Relaxed structures from a DFT study of Al on Hf's site in a stack of monoclinic HfO2(001) between TaC(001) electrodes

They can include metastable forms and reference structures, such as a clean host or a free molecule. Learned potentials proposed many of the starting structures, and made any amorphous part.

A periodic cell (AlC65Hf59O120Ta65), relaxed in r2SCAN:
310
Lattice="11.465 0 0 0.1213 11.555 0 0.0955 0.932 28.1631" pbc="T T T"
Ta 11.359 0.487 0.027
C 10.88 2.728 0.028
C 3.839 3.564 0.001
C 1.218 5.38 0.006
Ta 3.376 5.731 0.039
Ta 5.169 8.582 0.026
Ta 9.766 9.393 0.006
C 9.156 0.074 0.061
Ta 4.238 1.353 0.068
Ta 8.787 2.349 0.084
Ta 1.597 3.162 0.084
Ta 6.088 3.955 0.077
Ta 7.945 6.668 0.052
Ta 0.861 7.592 0.067
C 4.86 10.715 0.083
Ta 7.111 11.228 0.082
Ta 10.508 4.995 0.204
Ta 5.627 6.25 2.138
C 11.35 0.498 2.226
Ta 2.078 0.929 2.215
C 4.297 1.372 2.221
Ta 6.533 1.839 2.193
C 1.659 3.153 2.235
Ta 3.884 3.594 2.236
C 6.074 4.046 2.24
C 3.459 5.821 2.211
C 7.867 6.725 2.208
C 0.841 7.606 2.226
Ta 3.045 8.048 2.214
C 5.263 8.496 2.198
Ta 7.49 8.929 2.162
C 9.681 9.392 2.208
Ta 0.418 9.855 2.23
C 2.634 10.267 2.203
C 7.06 11.159 2.23
Ta 9.293 11.574 2.248
C 8.722 2.279 2.252
Ta 10.905 2.665 2.253
Ta 8.241 4.526 2.269
C 10.503 4.949 2.252
Ta 1.304 5.382 2.263
Ta 10.093 7.223 2.252
Ta 4.831 10.713 2.255
C 2.093 0.937 4.442
Ta 4.312 1.373 4.438
C 6.508 1.828 4.444
Ta 1.643 3.165 4.446
C 3.873 3.598 4.445
Ta 6.092 4.056 4.44
Ta 3.475 5.834 4.432
C 5.667 6.27 4.432
Ta 7.861 6.724 4.438
C 3.047 8.04 4.42
Ta 5.27 8.491 4.447
C 7.473 8.937 4.437
C 0.429 9.83 4.435
C 4.839 10.711 4.439
Ta 7.046 11.153 4.446
Ta 11.366 0.514 4.458
Ta 8.71 2.28 4.462
C 10.926 2.718 4.493
C 8.298 4.5 4.451
Ta 10.507 4.937 4.462
C 1.247 5.378 4.466
C 10.088 7.164 4.47
Ta 0.836 7.589 4.472
Ta 9.676 9.379 4.459
Ta 2.633 10.252 4.459
C 9.265 11.615 4.452
Ta 8.292 4.504 6.635
Ta 3.059 7.989 6.62
Ta 0.378 9.836 6.634
Ta 4.887 10.697 6.624
C 7.061 11.167 6.642
C 11.362 0.496 6.69
Ta 2.109 0.988 6.666
C 4.297 1.378 6.654
Ta 6.492 1.835 6.697
C 8.718 2.278 6.667
C 1.67 3.159 6.7
Ta 3.853 3.625 6.655
C 6.078 4.05 6.654
C 10.506 4.945 6.703
Ta 1.27 5.346 6.681
C 3.46 5.817 6.68
Ta 5.667 6.269 6.718
C 7.876 6.714 6.661
Ta 10.057 7.181 6.703
C 0.826 7.596 6.673
C 5.269 8.489 6.657
Ta 7.503 8.949 6.724
C 9.678 9.392 6.659
C 2.635 10.257 6.661
Ta 9.263 11.598 6.658
Ta 10.933 2.711 6.775
Ta 2.632 10.168 8.718
Ta 11.431 0.497 8.848
Ta 4.243 1.29 8.823
Ta 8.727 2.286 8.815
Ta 6.038 3.984 8.817
C 8.286 4.496 8.832
Ta 7.904 6.589 8.844
Ta 0.826 7.596 8.825
C 3.041 8.016 8.838
Ta 5.237 8.559 8.804
Ta 9.743 9.501 8.822
Ta 7.057 11.26 8.797
C 2.145 0.933 8.914
C 6.481 1.844 8.933
Ta 1.689 3.196 8.909
C 3.858 3.593 8.852
Ta 10.525 4.929 8.859
Ta 3.414 5.857 8.887
C 0.455 9.825 8.859
C 4.83 10.691 8.897
C 9.294 11.639 8.889
C 1.245 5.38 8.973
C 5.673 6.24 8.977
C 10.03 7.138 9.001
C 7.508 9.015 8.959
C 10.899 2.71 9.17
O 4.395 1.453 10.931
O 7.811 6.532 10.925
O 0.24 7.695 10.936
O 5.694 8.428 10.919
O 8.385 2.429 10.96
O 3.708 5.678 11.036
O 9.672 9.714 10.997
O 7.069 11.371 11.045
O 0.914 11.693 10.986
O 1.757 2.969 11.116
O 6.044 4 11.117
Hf 6.392 1.856 11.157
Hf 5.777 6.021 11.171
Hf 7.556 9.444 11.177
O 10.294 5.019 11.329
O 2.943 8.778 11.268
Hf 10.155 2.987 11.455
Hf 9.787 6.957 11.496
Hf 2.541 1.059 11.652
Hf 10.974 10.834 12.041
Hf 2.709 4.37 12.259
Hf 1.571 7.933 12.311
O 10.256 1.152 12.419
Hf 4.515 9.127 12.399
O 8.475 8.274 12.579
O 3.625 10.944 12.615
O 1.722 6.02 12.798
O 5.437 7.22 13.118
O 3.262 2.48 13.195
O 0.8 9.613 13.199
O 6.416 9.785 13.305
O 1.484 0.64 13.499
O 6.025 1.507 13.517
O 9.241 3.135 13.47
O 11.027 7.279 13.505
O 4.256 4.809 13.615
O 1.111 3.892 13.804
O 8.27 6.072 13.805
O 3.254 8.489 13.892
O 10.176 10.769 13.963
Hf 7.325 7.83 14.208
Hf 9.534 1.233 14.369
Hf 4.957 3.073 14.433
Hf 2.481 10.56 14.374
Hf 0.485 5.742 14.521
Hf 6.253 11.294 14.72
Hf 1.705 2.234 14.775
Hf 8.527 4.452 14.839
Hf 4.236 6.648 14.809
Hf 10.847 9.021 14.864
O 11.189 1.8 15.212
O 6.611 3.926 15.163
O 4.295 11.087 15.166
O 2.183 6.376 15.311
O 8.89 8.6 15.252
O 6.133 6.738 15.544
O 8.141 11.685 15.5
O 10.498 4.763 15.676
O 3.571 2.472 15.787
O 1.33 9.417 15.771
O 8.91 2.538 16.054
O 11.37 7.217 16.143
O 6.506 9.459 16.079
O 2.077 11.882 16.056
O 4.37 4.959 16.213
O 5.794 1.06 16.41
O 1.312 3.325 16.585
O 3.916 7.882 16.564
O 10.479 10.117 16.61
O 8.267 5.452 16.698
Hf 3.835 0.57 17.017
Hf 10.762 2.923 17.008
Hf 1.898 7.584 17.011
Hf 8.393 9.765 16.954
Hf 6.228 5.295 17.079
Hf 7.521 1.63 17.335
Hf 9.979 6.269 17.445
Hf 0.761 10.822 17.406
Hf 3.053 3.96 17.46
Al 5.309 8.727 17.559
O 11.204 1.086 17.762
O 8.971 8.022 17.82
O 4.471 10.36 17.803
O 6.675 3.425 17.853
O 2.185 5.804 17.911
O 8.541 11.489 18.24
O 6.226 6.965 18.321
O 3.894 2.237 18.363
O 10.84 4.561 18.368
O 1.716 9.166 18.392
O 9.278 2.504 18.64
O 6.984 9.434 18.636
O 2.474 11.722 18.618
O 4.773 4.8 18.827
O 11.589 7.106 18.79
O 6.473 1.276 19.166
O 4.311 8.274 19.172
O 1.97 3.648 19.255
O 8.877 5.94 19.315
O 11.245 10.548 19.261
Hf 10.118 0.774 19.569
Hf 7.895 7.747 19.623
Hf 3.353 10.042 19.615
Hf 5.634 3.094 19.682
Hf 1.076 5.462 19.68
Hf 2.385 1.793 19.977
Hf 9.355 4.12 20.016
Hf 4.8 6.533 20.038
Hf 7.086 11.044 19.995
Hf 0.16 8.738 20.103
O 0.372 1.509 20.371
O 9.619 8.54 20.384
O 5.091 10.742 20.431
O 2.826 6.103 20.521
O 7.38 3.675 20.553
O 4.259 2.096 20.933
O 8.956 11.303 20.885
O 11.228 4.4 20.982
O 6.672 6.681 21.027
O 2.074 9.039 21.052
O 9.585 2.213 21.237
O 2.781 11.506 21.198
O 7.329 9.195 21.267
O 0.575 6.838 21.402
O 5.174 4.464 21.552
O 2.005 2.811 21.833
O 4.405 7.643 21.802
O 6.722 12.208 21.869
O 9.028 4.965 21.965
O 11.241 9.742 21.986
Hf 11.461 2.494 22.24
Hf 4.711 11.825 22.184
Hf 2.471 7.197 22.308
Hf 9.189 9.508 22.252
Hf 7.071 4.758 22.365
Hf 8.297 1.451 22.613
Hf 3.671 3.487 22.612
Hf 10.792 5.731 22.704
Hf 6.137 8.164 22.739
Hf 1.542 10.542 22.659
O 9.647 7.49 22.799
O 3.127 5.437 23.14
O 0.59 12.3 23.089
O 5.297 10.104 23.18
O 4.542 1.881 23.52
O 7.245 3.059 23.513
O 9.143 11.313 23.462
O 0.219 4.056 23.568
O 6.931 6.367 23.688
O 2.419 8.853 23.723
O 3.232 11.432 23.691
O 9.937 2.169 23.851
O 7.837 9.019 23.883
O 1.033 6.677 24.063
O 4.95 7.926 24.403
O 2.769 3.336 24.526
O 9.806 5.403 24.614
Hf 8.795 7.14 24.63
O 0.579 10.351 24.594
Hf 4.057 9.783 24.784
Hf 10.692 11.825 24.799
Hf 2.249 5.246 25.02
Hf 3.255 1.468 25.159
Hf 0.684 8.449 25.156
O 10.301 8.166 25.301
Hf 10.613 3.563 25.399
Hf 6.769 2.735 25.881
Hf 5.666 6.704 25.873
Hf 7.608 10.169 25.853
O 7.23 12.176 25.918
O 11.354 1.665 25.997
O 6.185 4.779 25.987
O 3.586 6.354 25.998
O 4.761 2.157 26.128
O 8.751 3.174 26.123
O 0.911 4.36 26.134
O 7.552 7.747 26.102
O 5.575 9.79 26.077
O 9.613 10.65 26.056
O 3.112 11.191 26.08
C 2.2 1.881 28.015
C 6.636 2.745 28.117
C 5.717 7.146 28.064
C 3.157 8.974 28.071
C 7.586 9.919 28.07
C 0.536 10.77 28.091
Ta 2.708 11.208 28.143
C 8.409 5.448 28.157
C 10.181 8.097 28.156

A periodic cell (AlC65Hf59O120Ta65), relaxed in HSE06:
310
Lattice="11.465 0 0 0.1213 11.555 0 0.0955 0.932 28.1631" pbc="T T T"
Ta 11.353 0.488 0.038
C 10.882 2.729 0.036
C 3.835 3.565 0.008
C 8.314 4.516 0.006
C 1.215 5.378 0.016
C 10.081 7.165 0.003
Ta 5.158 8.594 0.038
Ta 9.767 9.389 0.019
C 9.149 0.074 0.071
Ta 4.23 1.355 0.08
Ta 8.786 2.35 0.098
Ta 1.588 3.163 0.095
Ta 6.09 3.948 0.09
Ta 3.372 5.728 0.053
Ta 7.946 6.664 0.064
Ta 0.86 7.593 0.083
C 4.854 10.713 0.093
Ta 7.11 11.234 0.093
Ta 10.507 4.994 0.216
C 11.345 0.498 2.231
Ta 2.069 0.936 2.228
C 4.293 1.372 2.222
Ta 6.535 1.84 2.197
C 1.654 3.153 2.24
Ta 3.88 3.599 2.243
C 6.07 4.045 2.245
C 3.454 5.819 2.217
Ta 5.617 6.245 2.151
C 7.862 6.725 2.211
C 0.838 7.604 2.233
Ta 3.039 8.04 2.22
C 5.259 8.498 2.203
Ta 7.492 8.927 2.179
C 9.679 9.39 2.214
Ta 0.409 9.861 2.235
C 2.63 10.267 2.206
C 7.057 11.158 2.236
C 8.719 2.279 2.256
Ta 10.899 2.662 2.257
Ta 8.236 4.532 2.28
C 10.499 4.95 2.256
Ta 1.305 5.373 2.271
Ta 10.096 7.224 2.257
Ta 4.829 10.716 2.267
Ta 9.291 11.567 2.256
C 2.087 0.937 4.439
Ta 4.312 1.366 4.434
C 6.502 1.826 4.441
Ta 1.632 3.166 4.445
C 3.867 3.598 4.443
Ta 6.094 4.048 4.435
C 8.294 4.498 4.448
Ta 3.472 5.841 4.428
C 5.661 6.269 4.427
Ta 7.855 6.719 4.44
C 3.042 8.039 4.418
C 7.471 8.936 4.437
C 0.425 9.832 4.434
C 4.834 10.711 4.436
Ta 7.045 11.16 4.447
C 9.263 11.615 4.449
Ta 11.358 0.513 4.455
Ta 8.707 2.283 4.46
C 10.925 2.716 4.489
Ta 10.499 4.941 4.462
C 1.244 5.376 4.465
C 10.086 7.164 4.471
Ta 0.841 7.589 4.468
Ta 5.254 8.495 4.452
Ta 9.685 9.374 4.459
Ta 2.622 10.243 4.455
Ta 2.112 0.992 6.646
C 4.294 1.376 6.644
Ta 3.837 3.619 6.639
C 6.073 4.048 6.642
Ta 8.3 4.507 6.617
C 7.872 6.711 6.65
Ta 3.058 7.991 6.612
Ta 0.37 9.83 6.628
C 2.631 10.256 6.648
Ta 4.89 10.7 6.608
C 7.058 11.167 6.633
Ta 9.248 11.589 6.644
C 11.357 0.494 6.683
Ta 6.477 1.837 6.685
C 8.713 2.275 6.658
C 1.665 3.159 6.691
C 10.501 4.946 6.692
Ta 1.257 5.343 6.669
C 3.455 5.816 6.671
Ta 5.673 6.262 6.702
Ta 10.043 7.177 6.707
C 0.821 7.594 6.67
C 5.265 8.489 6.655
Ta 7.503 8.946 6.711
C 9.675 9.391 6.653
Ta 10.937 2.718 6.767
Ta 2.618 10.172 8.696
Ta 11.423 0.502 8.829
Ta 4.237 1.288 8.805
Ta 8.719 2.282 8.793
C 3.855 3.59 8.829
Ta 6.041 3.973 8.799
C 8.277 4.487 8.816
Ta 7.868 6.57 8.817
Ta 0.85 7.595 8.816
C 3.032 8.017 8.833
Ta 5.212 8.561 8.79
Ta 9.753 9.51 8.81
Ta 7.056 11.261 8.78
C 2.14 0.932 8.893
C 6.473 1.837 8.912
Ta 1.685 3.199 8.894
Ta 10.51 4.917 8.853
Ta 3.424 5.853 8.867
C 7.503 9.015 8.94
C 0.452 9.828 8.854
C 4.823 10.69 8.878
C 9.29 11.635 8.874
C 1.242 5.375 8.953
C 5.66 6.237 8.955
C 10.015 7.14 8.993
C 10.898 2.705 9.147
O 4.39 1.443 10.909
O 8.374 2.42 10.939
O 7.8 6.506 10.893
O 0.266 7.685 10.918
O 5.696 8.426 10.903
O 3.709 5.652 11.018
O 9.674 9.723 10.985
O 7.062 11.363 11.017
O 0.912 11.709 10.976
Hf 6.383 1.846 11.135
O 1.784 2.973 11.1
O 6.04 3.992 11.081
Hf 5.769 6.013 11.145
Hf 7.558 9.44 11.151
O 10.292 5.013 11.257
O 2.958 8.735 11.28
Hf 10.133 2.983 11.44
Hf 9.79 6.957 11.378
Hf 2.541 1.061 11.647
Hf 10.978 10.839 12.029
Hf 2.719 4.366 12.267
Hf 1.567 7.928 12.322
O 10.252 1.154 12.409
Hf 4.521 9.118 12.395
O 8.483 8.239 12.529
O 3.618 10.931 12.605
O 1.751 6.023 12.818
O 5.447 7.211 13.107
O 3.27 2.483 13.192
O 0.807 9.627 13.19
O 6.426 9.777 13.3
O 1.501 0.649 13.497
O 6.031 1.509 13.507
O 9.253 3.134 13.463
O 11.079 7.295 13.527
O 4.272 4.8 13.618
O 1.128 3.899 13.806
O 8.276 6.047 13.813
O 3.266 8.495 13.898
O 10.187 10.774 13.951
Hf 7.354 7.793 14.167
Hf 9.55 1.232 14.366
Hf 4.973 3.06 14.429
Hf 2.491 10.562 14.367
Hf 0.505 5.748 14.536
Hf 6.263 11.276 14.731
Hf 1.715 2.238 14.778
Hf 4.251 6.648 14.812
Hf 8.539 4.438 14.852
Hf 10.854 9.022 14.86
O 11.2 1.807 15.215
O 6.618 3.923 15.17
O 8.884 8.612 15.235
O 4.3 11.102 15.161
O 2.203 6.381 15.325
O 6.145 6.756 15.543
O 8.15 11.702 15.489
O 10.508 4.767 15.682
O 3.579 2.481 15.787
O 1.333 9.424 15.77
O 8.926 2.539 16.054
O 6.506 9.512 16.102
O 2.088 11.883 16.055
O 4.383 4.976 16.224
O 11.386 7.217 16.155
O 5.801 1.066 16.401
O 1.324 3.331 16.585
O 3.93 7.892 16.565
O 10.483 10.119 16.603
O 8.277 5.452 16.696
Hf 3.843 0.579 17.013
Hf 10.778 2.926 17.009
Hf 1.917 7.592 17.01
Hf 8.402 9.767 16.953
Hf 6.241 5.305 17.078
Hf 7.524 1.638 17.336
Hf 0.765 10.825 17.406
Hf 3.063 3.973 17.467
Hf 9.987 6.273 17.454
Al 5.309 8.746 17.562
O 11.211 1.088 17.767
O 8.974 8.023 17.819
O 4.472 10.371 17.811
O 6.678 3.431 17.86
O 2.191 5.814 17.922
O 8.538 11.494 18.236
O 6.23 6.964 18.331
O 3.894 2.243 18.364
O 10.841 4.562 18.373
O 1.717 9.17 18.394
O 9.289 2.503 18.64
O 6.996 9.433 18.644
O 2.48 11.724 18.618
O 4.78 4.801 18.833
O 11.589 7.102 18.806
O 6.477 1.278 19.162
O 4.314 8.281 19.171
O 1.975 3.65 19.253
O 8.882 5.941 19.31
O 11.243 10.546 19.252
Hf 10.122 0.771 19.566
Hf 7.898 7.744 19.623
Hf 3.354 10.044 19.616
Hf 5.637 3.093 19.683
Hf 1.081 5.463 19.686
Hf 2.385 1.794 19.981
Hf 9.357 4.121 20.019
Hf 4.801 6.54 20.039
Hf 7.084 11.045 19.999
Hf 0.159 8.74 20.109
O 0.374 1.502 20.38
O 9.619 8.54 20.393
O 5.092 10.741 20.44
O 2.831 6.105 20.53
O 7.384 3.678 20.555
O 4.256 2.097 20.936
O 8.952 11.312 20.884
O 11.228 4.403 20.986
O 6.668 6.686 21.028
O 2.071 9.043 21.056
O 9.592 2.216 21.239
O 2.788 11.505 21.202
O 7.335 9.195 21.275
O 0.585 6.834 21.411
O 5.18 4.454 21.561
O 2.004 2.814 21.831
O 4.409 7.643 21.805
O 6.722 12.206 21.868
O 9.03 4.975 21.958
O 11.242 9.751 21.977
Hf 11.465 2.49 22.243
Hf 4.713 11.821 22.188
Hf 2.477 7.197 22.312
Hf 9.192 9.509 22.253
Hf 7.076 4.76 22.361
Hf 8.299 1.452 22.61
Hf 3.67 3.486 22.614
Hf 10.792 5.73 22.71
Hf 6.137 8.17 22.75
Hf 1.54 10.546 22.666
O 9.66 7.496 22.814
O 0.596 12.304 23.108
O 3.128 5.434 23.151
O 5.295 10.104 23.197
O 4.533 1.877 23.523
O 7.252 3.059 23.5
O 9.144 11.314 23.463
O 0.206 4.05 23.571
O 6.935 6.371 23.686
O 2.415 8.857 23.727
O 3.235 11.424 23.698
O 9.936 2.159 23.856
O 7.841 9.014 23.89
O 1.046 6.674 24.074
O 4.952 7.926 24.413
O 2.773 3.334 24.528
O 9.804 5.402 24.609
Hf 8.792 7.141 24.633
O 0.558 10.338 24.584
Hf 4.052 9.779 24.797
Hf 10.685 11.823 24.806
Hf 2.257 5.242 25.033
Hf 3.263 1.467 25.162
Hf 0.674 8.443 25.16
O 10.301 8.145 25.324
Hf 10.611 3.56 25.405
Hf 6.769 2.74 25.917
Hf 5.663 6.711 25.895
Hf 7.604 10.163 25.881
O 11.339 1.665 26.01
O 6.188 4.787 26.011
O 3.592 6.352 26.012
O 7.222 12.169 25.955
O 4.759 2.164 26.141
O 8.75 3.178 26.137
O 0.912 4.357 26.137
O 7.555 7.746 26.117
O 5.571 9.775 26.096
O 9.603 10.65 26.069
O 3.116 11.199 26.087
C 2.195 1.881 28.036
C 6.632 2.745 28.135
C 5.717 7.145 28.084
C 3.156 8.977 28.082
C 7.582 9.918 28.092
C 0.531 10.772 28.101
Ta 2.705 11.208 28.157
